Relaxed point defects in CuGaMg2Se4 (I-42m)

Each is one defect in a periodic cell, named by the atoms that it adds and removes. Nearby atoms may have rearranged, and its site needn't be the most stable one. Unless it was free, the lattice is the bulk crystal's, which may come from another functional.

Se in place of one Cu atom (Cu5Ga6Mg12Se25, charge +1), loosely relaxed in r2SCAN:
48
Lattice="2.8893 -8.668 -5.7531 2.8893 8.668 -5.7531 8.668 -2.8893 5.7531" pbc="T T T"
Mg 5.726 -2.885 -8.691
Mg 8.676 -0.1 -8.591
Mg 5.643 2.895 -8.588
Se 4.353 -4.299 -7.072
Se 7.173 -1.468 -7.119
Se 4.31 1.363 -7.113
Ga 5.945 -5.605 -5.839
Cu 8.693 -2.85 -5.79
Ga 5.771 -0.03 -5.758
Cu 2.884 -2.857 -5.724
Cu 8.647 2.868 -5.68
Ga 5.858 5.605 -5.653
Ga 11.411 0.101 -5.64
Se 4.501 -7.039 -4.404
Se 12.876 -4.431 -4.411
Se 7.28 -4.27 -4.377
Se 4.342 -1.427 -4.4
Se 10.084 -1.432 -4.376
Se 7.198 1.391 -4.405
Se 4.315 4.266 -4.404
Mg 8.667 -5.805 -2.861
Mg 11.51 -2.974 -2.887
Mg 5.745 -2.89 -2.865
Mg 2.927 0.08 -2.909
Mg 5.794 2.857 -2.874
Mg 8.615 -0.035 -2.829
Mg 11.484 2.855 -2.838
Mg 8.636 5.74 -2.831
Se 9.924 -9.839 -1.426
Se 4.339 -4.422 -1.353
Se 1.713 -1.649 -1.444
Se 7.147 -7.21 -1.342
Se 10.059 -4.351 -1.308
Se 7.186 -1.493 -1.308
Se 10.057 1.423 -1.32
Se 4.352 1.457 -1.314
Se 7.206 4.299 -1.329
Se 0.526 0.502 -0.519
Ga 8.637 -2.909 0.012
Cu 5.752 -0.048 0.029
Cu 11.546 -0.049 -0.04
Ga 8.6 2.834 0.035
Se 10.079 -1.464 1.324
Se 7.173 1.403 1.349
Se 10.07 -7.198 1.351
Se 7.215 -4.322 1.392
Se 4.314 -1.508 1.354
Mg 8.736 0.059 2.845

Se in place of one Mg atom (Cu6Ga6Mg11Se25, charge +2), relaxed in r2SCAN:
48
Lattice="2.8893 -8.668 -5.7531 2.8893 8.668 -5.7531 8.668 -2.8893 5.7531" pbc="T T T"
Mg 5.76 -2.875 -8.628
Mg 8.687 -0.022 -8.607
Se 5.756 2.853 -8.625
Se 4.324 -4.339 -7.117
Se 7.219 -1.439 -7.093
Se 4.292 1.438 -6.99
Ga 5.809 -5.716 -5.819
Ga 11.529 -0.075 -5.828
Cu 8.678 -2.899 -5.743
Ga 5.86 -0.036 -5.697
Cu 8.702 2.861 -5.73
Ga 5.686 5.793 -5.683
Se 4.337 -7.283 -4.523
Se 12.99 -4.355 -4.431
Se 7.199 -4.344 -4.415
Se 4.323 -1.415 -4.428
Se 10.121 -1.426 -4.419
Se 7.217 1.444 -4.387
Se 4.311 4.319 -4.383
Mg 8.687 -5.78 -2.91
Mg 5.755 -2.897 -2.917
Mg 11.553 -2.9 -2.932
Mg 2.882 0.02 -2.882
Mg 8.644 -0.03 -2.86
Mg 11.526 2.864 -2.862
Mg 8.646 5.745 -2.898
Mg 5.762 2.878 -2.841
Se 10.11 -10.126 -1.387
Se 7.252 -7.227 -1.356
Se 10.104 -4.308 -1.363
Se 1.456 -1.475 -1.367
Se 7.188 -1.493 -1.345
Se 4.309 1.43 -1.316
Se 10.08 1.438 -1.346
Se 7.223 4.323 -1.341
Se 4.335 -4.366 -1.244
Cu 11.556 -5.737 -0.051
Ga 8.649 -2.899 -0.025
Cu 5.79 -0.012 0.009
Cu 11.497 0.002 0.039
Ga 8.649 2.887 -0.015
Cu 11.545 5.735 -0.043
Se 10.116 -7.178 1.215
Se 7.239 -4.349 1.322
Se 4.314 -1.467 1.314
Se 10.081 -1.475 1.324
Se 7.23 1.451 1.318
Mg 8.66 0.008 2.838

Se in place of one Mg atom (Cu6Ga6Mg11Se25, charge -2), relaxed in r2SCAN:
48
Lattice="2.8893 -8.668 -5.7531 2.8893 8.668 -5.7531 8.668 -2.8893 5.7531" pbc="T T T"
Mg 5.778 -2.804 -8.682
Se 4.365 2.813 -8.568
Se 4.447 -4.355 -7.205
Se 7.225 -1.364 -7.169
Se 4.127 1.263 -6.528
Cu 3.043 -2.737 -5.996
Cu 8.62 -2.897 -5.861
Ga 5.8 -5.857 -5.791
Ga 5.903 -0.033 -5.637
Cu 2.761 2.96 -5.394
Se 10.008 -1.398 -4.555
Se 4.283 -7.083 -4.479
Se 7.232 -4.35 -4.487
Se 12.977 -4.237 -4.414
Se 4.439 -1.541 -4.358
Se 7.339 1.42 -4.33
Se 4.404 4.413 -4.35
Mg 5.697 -8.588 -3.066
Mg 11.741 -2.44 -2.982
Mg 8.688 -5.706 -2.885
Mg 2.919 -0.096 -2.887
Mg 5.794 2.857 -2.905
Mg 5.782 -3.058 -2.794
Mg 8.729 -0.052 -2.79
Mg 11.796 2.467 -2.83
Se 7.145 -7.186 -1.505
Se 10.188 -4.167 -1.498
Se 10.048 -10.157 -1.375
Se 1.495 -1.575 -1.372
Se 4.376 1.39 -1.395
Se 7.237 4.316 -1.381
Se 4.339 -4.459 -1.315
Se 7.263 -1.547 -1.31
Se 10.078 1.438 -1.2
Ga 8.558 -8.637 -0.179
Ga 3.02 -2.964 -0.064
Cu 5.866 -5.717 0.04
Ga 8.712 -2.987 0.033
Cu 0.13 -0.012 -0.008
Cu 5.82 -0.045 0
Ga 8.655 2.948 0.032
Se 10.074 -7.096 0.844
Se 4.355 -1.474 1.344
Se 7.397 -4.467 1.443
Se 7.221 1.477 1.353
Se 9.996 -1.526 1.501
Mg 5.834 -2.967 2.795
Mg 8.598 0.021 2.947

Se in place of one Mg atom (Cu6Ga6Mg11Se25, charge +1, atomic moments summing to 0.7 μB), relaxed in r2SCAN:
48
Lattice="2.8893 -8.668 -5.7531 2.8893 8.668 -5.7531 8.668 -2.8893 5.7531" pbc="T T T"
Mg 5.751 -2.851 -8.641
Se 6.154 2.527 -8.237
Se 4.329 -4.328 -7.142
Se 7.195 -1.402 -7.114
Se 4.251 1.438 -6.945
Ga 5.788 -5.747 -5.843
Cu 8.645 -2.873 -5.764
Ga 5.793 -0.048 -5.697
Cu 8.726 2.859 -5.682
Ga 5.686 5.834 -5.691
Se 4.372 -7.321 -4.615
Se 7.192 -4.351 -4.446
Se 12.979 -4.331 -4.45
Se 4.304 -1.464 -4.419
Se 10.103 -1.411 -4.444
Se 7.203 1.423 -4.401
Se 4.306 4.35 -4.393
Mg 5.767 -8.635 -2.891
Mg 8.675 -5.769 -2.914
Mg 5.76 -2.915 -2.922
Mg 11.554 -2.853 -2.95
Mg 2.878 -0.003 -2.887
Mg 8.637 -0.035 -2.868
Mg 11.577 2.796 -2.914
Mg 5.776 2.897 -2.882
Mg 8.653 5.757 -2.902
Se 10.069 -10.091 -1.399
Se 7.229 -7.202 -1.373
Se 10.113 -4.294 -1.379
Se 1.438 -1.494 -1.395
Se 4.325 1.446 -1.376
Se 10.061 1.455 -1.362
Se 7.21 4.339 -1.354
Se 7.189 -1.495 -1.347
Se 4.391 -4.273 -1.168
Ga 8.656 -8.659 -0.043
Cu 11.484 -5.797 -0.034
Ga 8.651 -2.905 -0.021
Cu 5.758 -0.004 -0.009
Ga 8.638 2.902 -0.026
Cu 11.448 0.054 0.063
Se 10.128 -7.257 1.259
Se 4.308 -1.452 1.335
Se 10.071 -1.474 1.336
Se 7.218 1.457 1.305
Se 7.271 -4.343 1.358
Mg 8.646 0.012 2.843
Cu 8.614 -2.931 5.63

Se in place of one Mg atom (Cu6Ga6Mg11Se25, charge -1, atomic moments summing to 0.7 μB), loosely relaxed in r2SCAN:
48
Lattice="2.8893 -8.668 -5.7531 2.8893 8.668 -5.7531 8.668 -2.8893 5.7531" pbc="T T T"
Mg 5.805 -2.822 -8.632
Se 4.438 2.975 -8.631
Se 4.429 -4.364 -7.181
Se 7.272 -1.395 -7.11
Se 4.263 1.303 -6.628
Cu 3.047 -2.734 -5.988
Ga 5.785 -5.852 -5.763
Cu 8.688 -2.881 -5.78
Ga 5.915 -0.076 -5.606
Cu 2.807 2.891 -5.494
Se 7.23 -4.351 -4.467
Se 10.112 -1.38 -4.474
Se 4.274 -7.103 -4.45
Se 13.018 -4.28 -4.409
Se 4.417 -1.533 -4.352
Se 7.322 1.406 -4.308
Se 4.377 4.375 -4.342
Mg 5.7 -8.612 -3.043
Mg 8.705 -5.722 -2.908
Mg 11.779 -2.572 -2.928
Mg 2.919 -0.073 -2.876
Mg 11.686 2.64 -2.862
Mg 5.796 2.865 -2.865
Mg 5.75 -3.077 -2.81
Mg 8.714 -0.062 -2.774
Se 7.169 -7.2 -1.497
Se 10.184 -4.187 -1.485
Se 10.079 -10.142 -1.378
Se 4.239 -4.484 -1.355
Se 1.477 -1.539 -1.371
Se 4.357 1.402 -1.367
Se 7.224 -1.558 -1.331
Se 7.257 4.323 -1.348
Se 10.099 1.432 -1.23
Ga 8.593 -8.645 -0.182
Cu 5.781 -5.752 -0.034
Ga 2.943 -2.97 -0.043
Ga 8.688 -2.972 -0.001
Cu 5.807 -0.052 0
Cu 0.122 -0.004 -0.004
Ga 8.675 2.925 0.036
Se 10.042 -7.009 0.869
Se 4.325 -1.488 1.322
Se 7.234 1.456 1.337
Se 7.294 -4.428 1.365
Se 10.019 -1.542 1.445
Mg 5.805 -2.934 2.813
Mg 8.635 0.009 2.905

Se in place of one Ga atom (Cu6Ga5Mg12Se25, charge +1), relaxed in r2SCAN:
48
Lattice="2.8893 -8.668 -5.7531 2.8893 8.668 -5.7531 8.668 -2.8893 5.7531" pbc="T T T"
Cu 5.771 -0.002 -11.482
Mg 5.753 -2.934 -8.647
Se 4.335 -4.367 -7.091
Se 7.361 -1.595 -7.128
Se 4.206 1.602 -7.115
Ga 5.777 -5.796 -5.757
Se 5.78 -0.009 -5.777
Ga 11.549 -0.014 -5.768
Cu 8.746 -2.964 -5.74
Se 4.344 -7.224 -4.403
Se 7.216 -4.362 -4.422
Se 12.993 -4.341 -4.392
Se 4.203 -1.574 -4.377
Se 10.118 -1.436 -4.415
Se 7.339 1.569 -4.409
Se 4.356 4.346 -4.417
Mg 5.814 -8.669 -2.906
Mg 8.669 -5.784 -2.883
Mg 2.912 -5.749 -2.906
Mg 5.807 -2.918 -2.867
Mg 11.536 -2.894 -2.886
Mg 2.846 0.012 -2.855
Mg 8.688 -0.009 -2.864
Mg 5.756 2.905 -2.857
Se 7.23 -1.445 -1.355
Se 4.322 1.443 -1.35
Se 7.268 4.298 -1.358
Se 10.099 -10.112 -1.328
Se 7.237 -7.237 -1.348
Se 4.32 -4.311 -1.346
Se 10.092 -4.319 -1.348
Se 1.443 -1.453 -1.322
Se 10.082 1.486 -1.346
Cu 11.488 -5.84 -0.012
Cu 5.848 -5.707 -0.02
Ga 2.891 -2.878 -0.002
Ga 8.673 -2.871 -0.017
Cu 5.781 0.003 0.001
Cu 11.481 0.069 0.035
Ga 8.663 2.884 0.032
Se 10.066 -7.248 1.35
Se 7.26 -4.295 1.346
Se 4.339 -1.461 1.325
Se 10.083 -1.443 1.349
Se 7.226 1.449 1.344
Mg 8.672 -5.764 2.886
Mg 5.784 -2.877 2.873
Mg 8.641 -0.004 2.886

Cu in place of one Se atom (Cu7Ga6Mg12Se23, charge +1), relaxed in r2SCAN:
48
Lattice="2.8893 -8.668 -5.7531 2.8893 8.668 -5.7531 8.668 -2.8893 5.7531" pbc="T T T"
Mg 5.825 -2.934 -8.568
Se 7.232 -1.37 -7.131
Se 4.408 1.464 -7.142
Se 4.356 -4.36 -7.029
Cu 8.663 -2.862 -5.791
Ga 5.793 0.026 -5.751
Cu 2.926 2.882 -5.775
Cu 2.906 -2.869 -5.735
Ga 11.532 0.03 -5.729
Ga 5.8 5.747 -5.717
Ga 5.76 -5.804 -5.634
Cu 4.137 -7.431 -4.953
Se 7.221 -4.32 -4.404
Se 4.363 -1.406 -4.412
Se 10.118 -1.428 -4.417
Se 7.215 1.456 -4.4
Se 4.354 4.328 -4.403
Se 12.939 -4.424 -4.31
Mg 5.734 -8.564 -2.941
Mg 2.997 -5.814 -2.947
Mg 8.695 -5.741 -2.865
Mg 5.803 -2.846 -2.866
Mg 2.928 0.047 -2.884
Mg 8.675 0.022 -2.872
Mg 11.539 -2.852 -2.842
Mg 5.783 2.888 -2.839
Se 7.232 -7.204 -1.358
Se 4.347 -4.315 -1.361
Se 10.148 -10.064 -1.302
Se 10.117 -4.305 -1.313
Se 1.494 -1.405 -1.293
Se 7.256 -1.435 -1.325
Se 4.318 1.46 -1.28
Se 10.126 1.47 -1.335
Se 7.254 4.33 -1.321
Cu 11.215 5.446 -0.217
Cu 5.79 -5.76 0.028
Ga 8.675 -2.876 0.013
Cu 5.793 -0.007 0.01
Ga 8.644 2.843 0.005
Se 10.144 -7.246 1.346
Se 10.134 -1.438 1.329
Se 7.248 -4.303 1.366
Se 4.298 -1.422 1.355
Se 7.225 1.439 1.367
Mg 8.698 -5.766 2.887
Mg 5.78 -2.865 2.892
Mg 8.73 0.027 2.867

Cu in place of one Se atom (Cu7Ga6Mg12Se23, charge +3), relaxed in r2SCAN:
48
Lattice="2.8893 -8.668 -5.7531 2.8893 8.668 -5.7531 8.668 -2.8893 5.7531" pbc="T T T"
Mg 5.789 -2.868 -8.832
Mg 8.893 -0.349 -8.182
Mg 5.291 3.251 -7.95
Se 4.463 -4.346 -7.106
Se 7.099 -1.6 -7.062
Se 4.312 1.198 -7.092
Ga 6.334 -5.422 -6.081
Cu 2.97 2.832 -5.873
Cu 8.674 -3 -5.825
Ga 5.769 -0.105 -5.68
Cu 2.887 -2.841 -5.644
Ga 11.441 -0.025 -5.617
Cu 8.66 2.884 -5.649
Se 12.905 -4.383 -4.462
Se 4.375 4.299 -4.472
Se 10.053 -1.529 -4.415
Se 7.239 1.34 -4.448
Se 7.32 -4.354 -4.276
Se 4.346 -1.487 -4.317
Mg 5.871 2.859 -2.975
Mg 11.469 -2.997 -2.901
Mg 2.92 0.043 -2.876
Mg 8.676 -0.036 -2.861
Mg 8.755 -5.917 -2.833
Mg 5.787 -2.896 -2.812
Se 10.163 1.426 -1.389
Se 7.275 4.304 -1.414
Se 10.128 -10.024 -1.304
Se 10.108 -4.419 -1.304
Se 7.277 -1.491 -1.324
Se 1.539 -1.392 -1.288
Se 4.468 1.418 -1.34
Se 7.236 -7.211 -1.241
Se 4.374 -4.284 -1.223
Cu 11.225 5.446 -0.357
Cu 11.277 -8.185 -0.294
Ga 8.672 2.822 -0.085
Ga 8.708 -2.922 -0.014
Cu 5.905 -0.046 0.03
Ga 2.941 -2.835 0.098
Se 7.242 -4.29 1.338
Se 10.19 -1.491 1.272
Se 7.298 1.422 1.324
Se 4.33 -1.333 1.381
Se 10.052 -7.247 1.494
Mg 8.776 -0.054 2.731
Mg 5.794 -2.866 2.821
Mg 8.617 -5.6 2.968

Cu in place of one Se atom (Cu7Ga6Mg12Se23, charge -1), loosely relaxed in r2SCAN:
48
Lattice="2.8893 -8.668 -5.7531 2.8893 8.668 -5.7531 8.668 -2.8893 5.7531" pbc="T T T"
Mg 5.575 2.603 -8.879
Mg 5.717 -3.06 -8.407
Se 7.21 -1.307 -7.268
Se 4.249 1.445 -7.015
Se 4.393 -4.643 -6.824
Cu 8.725 -2.68 -5.92
Ga 5.782 -0.006 -5.793
Cu 2.958 -2.992 -5.731
Ga 6.439 -6.2 -5.341
Cu 4.206 -6.66 -5.12
Cu 14.076 -2.481 -5.02
Se 7.28 1.438 -4.519
Se 7.504 -4.178 -4.44
Se 4.401 -1.471 -4.422
Se 10.126 -1.359 -4.422
Se 4.313 4.371 -4.397
Se 12.934 -4.456 -4.258
Mg 5.348 -8.346 -3.417
Mg 5.9 2.944 -3.011
Mg 5.813 -3 -2.919
Mg 11.515 -2.863 -2.856
Mg 2.956 -0.023 -2.855
Mg 8.623 0.012 -2.875
Mg 8.72 -5.728 -2.834
Se 7.099 -7.229 -1.556
Se 4.166 -4.402 -1.53
Se 4.618 1.386 -1.529
Se 7.252 -1.529 -1.356
Se 7.268 4.37 -1.375
Se 10.014 -10.073 -1.276
Se 10.161 -4.345 -1.262
Se 1.399 -1.337 -1.288
Se 10.067 1.471 -1.33
Cu 5.749 -5.723 -0.184
Ga 8.542 -8.537 -0.082
Ga 2.823 -2.903 -0.111
Ga 8.681 -2.913 0.021
Cu 5.813 -0.095 0.013
Ga 8.623 2.887 0.017
Cu 11.479 0.023 0.09
Se 9.974 -7.163 1.335
Se 7.145 -4.296 1.304
Se 4.179 -1.414 1.273
Se 10.073 -1.48 1.413
Se 7.226 1.418 1.377
Mg 5.72 -2.77 2.823
Mg 8.611 -5.676 2.92
Mg 8.668 0.001 2.982

Cu in place of one Se atom (Cu7Ga6Mg12Se23, charge -3), loosely relaxed in r2SCAN:
48
Lattice="2.8893 -8.668 -5.7531 2.8893 8.668 -5.7531 8.668 -2.8893 5.7531" pbc="T T T"
Mg 5.661 2.163 -9.11
Mg 5.906 -2.921 -8.664
Se 7.252 -1.257 -7.174
Se 4.515 -4.346 -7.054
Se 4.257 1.394 -7.009
Cu 8.735 -2.726 -5.858
Cu 2.981 -3.017 -5.695
Ga 5.727 -0.06 -5.72
Cu 8.704 2.848 -5.673
Ga 6.044 -5.976 -5.56
Cu 2.929 2.993 -5.635
Cu 13.982 -2.761 -5.241
Cu 4.421 -7.499 -5.062
Se 4.465 4.512 -4.575
Se 7.422 -4.196 -4.456
Se 10.18 -1.396 -4.365
Se 7.218 1.388 -4.403
Se 12.771 -4.527 -4.275
Se 4.341 -1.511 -4.306
Mg 5.783 3.017 -3.068
Mg 8.691 -5.725 -2.865
Mg 5.534 -7.959 -2.818
Mg 5.637 -3.23 -2.811
Mg 11.49 -2.923 -2.777
Mg 8.597 -0.057 -2.839
Mg 2.869 0.045 -2.826
Se 4.643 -5.414 -1.992
Se 4.559 1.46 -1.541
Se 7.132 -1.574 -1.353
Se 10.052 1.474 -1.363
Se 7.248 4.381 -1.422
Se 10.12 -10.068 -1.281
Se 7.409 -7.184 -1.212
Se 10.085 -4.354 -1.205
Se 1.296 -1.135 -1.232
Ga 3.354 -2.621 -0.484
Cu 5.683 -0.068 0.024
Ga 8.532 2.833 -0.028
Ga 8.78 -8.594 0.095
Ga 8.601 -2.886 0.053
Se 10.066 -1.414 1.349
Se 7.095 -4.236 1.423
Se 7.177 1.382 1.372
Se 10.178 -7.236 1.534
Se 4.08 -1.092 1.525
Mg 5.627 -2.594 2.845
Mg 8.678 -5.615 2.994
Mg 8.747 0.079 2.982

Cu in place of one Se atom (Cu7Ga6Mg12Se23, charge +2, atomic moments summing to 0.6 μB), relaxed in r2SCAN:
48
Lattice="2.8893 -8.668 -5.7531 2.8893 8.668 -5.7531 8.668 -2.8893 5.7531" pbc="T T T"
Mg 5.756 -2.964 -8.769
Mg 8.874 -0.293 -8.196
Mg 5.249 3.302 -7.873
Se 4.382 -4.329 -7.071
Se 7.09 -1.57 -7.08
Se 4.31 1.19 -7.117
Ga 6.73 -5.004 -6.462
Cu 2.974 2.818 -5.876
Cu 8.538 -3.154 -5.847
Cu 2.911 -2.857 -5.661
Ga 5.762 -0.101 -5.683
Cu 8.678 2.887 -5.671
Ga 11.453 -0.049 -5.595
Se 12.937 -4.421 -4.454
Se 10.028 -1.59 -4.466
Se 7.253 1.343 -4.465
Se 4.389 4.279 -4.485
Se 4.344 -1.478 -4.314
Se 7.234 -4.425 -4.179
Mg 11.462 -3.024 -2.922
Mg 8.684 -0.069 -2.891
Mg 5.839 2.784 -2.946
Mg 8.768 -5.88 -2.829
Mg 5.808 -2.874 -2.812
Mg 2.957 0.072 -2.847
Se 10.154 1.407 -1.397
Se 7.29 4.258 -1.416
Se 10.13 -10.063 -1.312
Se 10.117 -4.403 -1.272
Se 7.278 -1.462 -1.301
Se 1.546 -1.41 -1.304
Se 4.467 1.386 -1.311
Se 7.278 -7.216 -1.229
Se 4.385 -4.266 -1.218
Cu 11.228 5.407 -0.37
Cu 11.165 -8.167 -0.306
Ga 8.674 2.794 -0.063
Ga 8.713 -2.898 -0.011
Cu 5.886 -0.031 0.043
Ga 2.941 -2.834 0.106
Se 7.233 -4.27 1.34
Se 10.192 -1.481 1.298
Se 7.295 1.414 1.347
Se 4.318 -1.333 1.403
Se 10.031 -7.243 1.542
Mg 5.773 -2.867 2.836
Mg 8.802 -0.019 2.773
Mg 8.591 -5.596 2.97

Cu in place of one Se atom (Cu7Ga6Mg12Se23, charge -2, atomic moments summing to 0.6 μB), loosely relaxed in r2SCAN:
48
Lattice="2.8893 -8.668 -5.7531 2.8893 8.668 -5.7531 8.668 -2.8893 5.7531" pbc="T T T"
Cu 5.708 0.213 -10.946
Mg 5.677 2.583 -8.917
Mg 5.712 -3.083 -8.363
Se 7.203 -1.308 -7.247
Se 4.271 1.451 -7.049
Se 4.333 -4.618 -6.801
Cu 8.741 -2.679 -5.904
Ga 5.776 0.004 -5.784
Cu 2.892 -2.974 -5.686
Cu 4.218 -6.569 -5.271
Ga 6.546 -6.404 -5.241
Se 7.494 -4.2 -4.482
Se 7.286 1.453 -4.512
Se 4.375 -1.461 -4.413
Se 10.126 -1.362 -4.401
Se 4.28 4.377 -4.368
Se 12.965 -4.439 -4.233
Mg 5.268 -8.301 -3.455
Mg 5.805 -3.047 -2.96
Mg 5.898 2.968 -3.013
Mg 8.615 0.011 -2.869
Mg 8.665 -5.721 -2.828
Mg 11.5 -2.87 -2.847
Mg 2.908 -0.008 -2.849
Se 7.048 -7.224 -1.567
Se 4.183 -4.45 -1.581
Se 4.639 1.354 -1.587
Se 7.211 -1.527 -1.362
Se 7.289 4.373 -1.37
Se 10.125 -4.343 -1.26
Se 10.058 1.482 -1.32
Se 10.073 -10.12 -1.241
Se 1.302 -1.234 -1.243
Cu 5.744 -5.711 -0.206
Ga 8.553 -8.53 -0.099
Ga 2.834 -2.873 -0.126
Ga 8.651 -2.899 0.016
Cu 5.784 -0.074 0.05
Cu 11.507 0.028 0.07
Ga 8.641 2.905 0.053
Se 7.127 -4.292 1.299
Se 4.177 -1.373 1.344
Se 9.97 -7.168 1.401
Se 10.06 -1.459 1.383
Se 7.22 1.437 1.398
Mg 5.737 -2.741 2.842
Mg 8.6 -5.645 2.942
Mg 8.655 -0.01 2.996

Cu in place of one Mg atom (Cu7Ga6Mg11Se24, charge -1), relaxed in r2SCAN:
48
Lattice="2.8893 -8.668 -5.7531 2.8893 8.668 -5.7531 8.668 -2.8893 5.7531" pbc="T T T"
Mg 5.788 -2.883 -8.628
Se 4.421 1.507 -7.161
Se 4.346 -4.338 -7.1
Se 7.215 -1.418 -7.097
Ga 5.747 0.039 -5.79
Cu 2.928 2.847 -5.776
Cu 2.925 -8.64 -5.719
Ga 5.727 -5.808 -5.718
Cu 8.666 -2.884 -5.748
Se 7.203 -4.346 -4.418
Se 12.992 -4.337 -4.411
Se 4.34 -1.43 -4.425
Se 10.131 -1.433 -4.411
Se 7.209 1.434 -4.407
Se 4.339 4.34 -4.41
Se 4.271 -7.142 -4.344
Mg 5.746 -8.625 -2.898
Cu 2.894 -5.774 -2.871
Mg 8.662 -5.769 -2.876
Mg 5.724 -2.936 -2.872
Mg 11.597 -2.841 -2.854
Mg 2.884 -0.015 -2.879
Mg 8.658 -0.014 -2.88
Mg 5.766 2.881 -2.877
Se 4.257 -4.398 -1.401
Se 7.212 -1.479 -1.351
Se 10.105 -10.102 -1.343
Se 7.244 -7.231 -1.336
Se 10.113 -4.312 -1.348
Se 1.455 -1.463 -1.335
Se 10.102 1.446 -1.343
Se 4.304 1.454 -1.338
Se 7.235 4.321 -1.348
Ga 8.71 -8.635 0.036
Cu 11.516 -5.806 0.036
Cu 5.752 -5.75 -0.013
Ga 2.916 -2.939 -0.04
Ga 8.663 -2.897 -0.005
Cu 5.767 -0.009 0.007
Ga 8.679 2.893 -0.005
Se 7.246 -4.336 1.348
Se 4.304 -1.46 1.343
Se 10.099 -1.457 1.334
Se 7.234 1.458 1.337
Se 10.178 -7.305 1.408
Mg 8.716 -5.823 2.859
Mg 5.781 -2.881 2.869
Mg 8.671 0.001 2.882

Cu in place of one Ga atom (Cu7Ga5Mg12Se24, charge -2), relaxed in r2SCAN:
48
Lattice="2.8893 -8.668 -5.7531 2.8893 8.668 -5.7531 8.668 -2.8893 5.7531" pbc="T T T"
Cu 5.767 0.001 -11.471
Mg 5.842 -2.864 -8.595
Mg 8.626 -0.064 -8.599
Mg 5.721 2.865 -8.588
Se 4.337 -4.341 -7.098
Se 7.209 -1.437 -7.108
Se 4.345 1.437 -7.108
Ga 5.772 -5.779 -5.756
Cu 8.619 -2.879 -5.807
Cu 5.773 0.001 -5.754
Cu 2.934 2.866 -5.799
Ga 5.787 5.754 -5.758
Cu 2.897 -2.864 -5.695
Ga 11.511 -0.012 -5.735
Cu 8.665 2.864 -5.673
Se 4.346 -7.201 -4.396
Se 12.978 -4.351 -4.385
Se 7.202 -4.347 -4.408
Se 10.087 -1.457 -4.419
Se 4.337 -1.435 -4.409
Se 7.217 1.429 -4.41
Se 4.351 4.334 -4.415
Mg 8.657 -5.772 -2.875
Mg 5.712 -2.855 -2.916
Mg 2.921 -0.063 -2.914
Mg 8.64 0.059 -2.918
Mg 5.836 2.848 -2.923
Mg 11.564 2.878 -2.873
Mg 8.657 5.767 -2.883
Mg 11.583 -2.817 -2.842
Se 7.228 -7.239 -1.356
Se 10.104 -4.32 -1.355
Se 7.248 -1.463 -1.366
Se 4.31 1.464 -1.361
Se 10.086 -10.102 -1.34
Se 4.34 -4.339 -1.334
Se 1.445 -1.455 -1.324
Se 10.106 1.459 -1.326
Se 7.232 4.321 -1.334
Ga 8.694 -2.867 -0.011
Cu 5.789 0.003 -0.029
Ga 8.679 2.902 -0.009
Se 10.083 -7.243 1.323
Se 7.266 -4.303 1.342
Se 4.339 -1.45 1.322
Se 7.234 1.459 1.343
Se 10.115 -1.441 1.351
Mg 8.672 -0.003 2.882

Cu in place of one Ga atom (Cu7Ga5Mg12Se24, charge -1, atomic moments summing to 0.8 μB), relaxed in r2SCAN:
48
Lattice="2.8893 -8.668 -5.7531 2.8893 8.668 -5.7531 8.668 -2.8893 5.7531" pbc="T T T"
Cu 5.771 0.003 -11.475
Mg 5.81 -2.886 -8.614
Mg 8.648 -0.033 -8.621
Mg 5.761 2.878 -8.606
Se 4.331 -4.343 -7.096
Se 7.191 -1.415 -7.131
Se 4.373 1.411 -7.114
Ga 5.771 -5.779 -5.763
Cu 8.609 -2.86 -5.81
Cu 2.943 2.844 -5.802
Cu 2.89 -2.872 -5.691
Cu 5.79 0 -5.728
Ga 11.528 -0.011 -5.748
Cu 8.666 2.874 -5.685
Se 4.35 -7.203 -4.407
Se 7.196 -4.338 -4.412
Se 12.981 -4.348 -4.396
Se 4.324 -1.432 -4.413
Se 10.09 -1.445 -4.416
Se 7.227 1.446 -4.406
Se 4.356 4.33 -4.416
Mg 8.654 -5.773 -2.876
Mg 5.719 -2.85 -2.907
Mg 11.566 -2.854 -2.854
Mg 2.912 -0.056 -2.892
Mg 8.638 0.049 -2.9
Mg 5.823 2.851 -2.901
Se 7.242 -1.46 -1.359
Se 4.312 1.461 -1.355
Se 10.091 -10.106 -1.339
Se 7.23 -7.236 -1.349
Se 4.343 -4.33 -1.333
Se 10.099 -4.328 -1.346
Se 1.444 -1.457 -1.321
Se 10.118 1.45 -1.325
Se 7.227 4.333 -1.332
Ga 2.898 -2.904 -0.007
Ga 8.681 -2.875 -0.011
Cu 5.783 -0.001 -0.025
Ga 8.673 2.895 0.007
Se 10.083 -7.25 1.337
Se 7.26 -4.306 1.345
Se 4.334 -1.453 1.327
Se 10.114 -1.453 1.347
Se 7.229 1.455 1.341
Mg 8.679 -5.781 2.879
Mg 5.774 -2.892 2.868
Mg 8.668 -0.007 2.881
